Relaxed structures: GaP0.9375Sb0.0625/Al0.4375Ga0.5625P on AlAs0.0625P0.9375(001)

Each layer is strained to the substrate's lattice, and an alloy is one quasirandom cell.

A superlattice of the two layers (Al10Ga38P47Sb), relaxed in r2SCAN:
96
Lattice="7.7442 0 0 0 7.7442 0 0 0 32.7079" pbc="T T T"
Ga 3.874 3.878 0.709
Ga 7.743 3.875 0.717
Ga 3.874 7.738 0.709
Ga 7.743 7.741 0.717
P 1.942 3.879 2.066
P 5.803 3.88 2.069
P 1.942 7.738 2.067
P 5.803 7.737 2.069
Ga 1.951 1.936 3.408
Ga 5.793 1.936 3.409
Ga 1.939 5.808 3.434
Ga 5.806 5.808 3.436
P 0 1.936 4.724
P 3.872 1.936 4.79
P 0.001 5.808 4.789
P 3.872 5.808 4.8
Ga 0 0.036 6.103
Ga 0 3.836 6.103
Ga 3.872 0.002 6.157
Ga 3.872 3.87 6.157
P 1.909 0.028 7.486
P 5.835 0.028 7.486
P 1.909 3.844 7.486
P 5.835 3.844 7.486
Ga 1.807 5.808 8.779
Ga 5.937 5.808 8.779
Ga 1.929 1.936 8.9
Ga 5.815 1.936 8.9
P 0 1.936 10.269
P 3.872 1.936 10.272
P 0 5.808 10.264
Sb 3.872 5.808 10.268
Ga 0 0.007 11.638
Ga 0 3.865 11.638
Ga 3.872 0.13 11.757
Ga 3.872 3.742 11.757
P 1.909 0.028 13.052
P 5.835 0.028 13.051
P 1.909 3.844 13.052
P 5.834 3.844 13.051
Ga 1.901 1.936 14.436
Ga 5.843 1.936 14.436
Ga 1.936 5.808 14.381
Ga 5.807 5.809 14.378
P 3.873 5.809 15.74
P 7.742 5.808 15.748
P 0 1.936 15.821
P 3.872 1.936 15.753
Al 0.001 3.891 17.132
Ga 3.874 3.876 17.108
Al 0.001 7.726 17.133
Ga 3.873 7.741 17.11
P 1.944 3.878 18.478
P 5.802 3.879 18.477
P 1.943 7.738 18.481
P 5.802 7.738 18.48
Al 1.939 1.938 19.832
Ga 5.801 1.938 19.832
Ga 1.946 5.806 19.843
Ga 5.798 5.806 19.843
P 3.871 1.937 21.195
P 7.742 1.936 21.188
P 3.872 5.808 21.205
P 7.743 5.809 21.191
Ga 7.742 3.874 22.549
Ga 3.876 0.001 22.555
Al 7.743 0 22.551
Ga 3.875 3.871 22.556
P 1.936 0.001 23.912
P 5.809 0.001 23.914
P 1.936 3.871 23.912
P 5.808 3.87 23.914
Al 1.937 1.936 25.272
Al 5.807 1.935 25.276
Al 1.936 5.808 25.268
Ga 5.803 5.806 25.27
P 0 1.936 26.633
P 3.872 1.938 26.633
P 3.871 5.807 26.631
P 7.743 5.808 26.629
Al 0 3.875 27.99
Ga 3.876 3.874 27.996
Al 0 7.741 27.989
Ga 3.876 7.743 27.994
P 1.936 0 29.35
P 5.81 0.001 29.352
P 1.935 3.872 29.35
P 5.811 3.871 29.352
Al 1.938 1.936 30.709
Ga 5.806 1.936 30.713
Ga 1.939 5.808 30.708
Ga 5.804 5.808 30.709
P 0.001 1.936 32.069
P 3.872 1.936 32.068
P -0.001 5.808 32.064
P 3.872 5.808 32.06
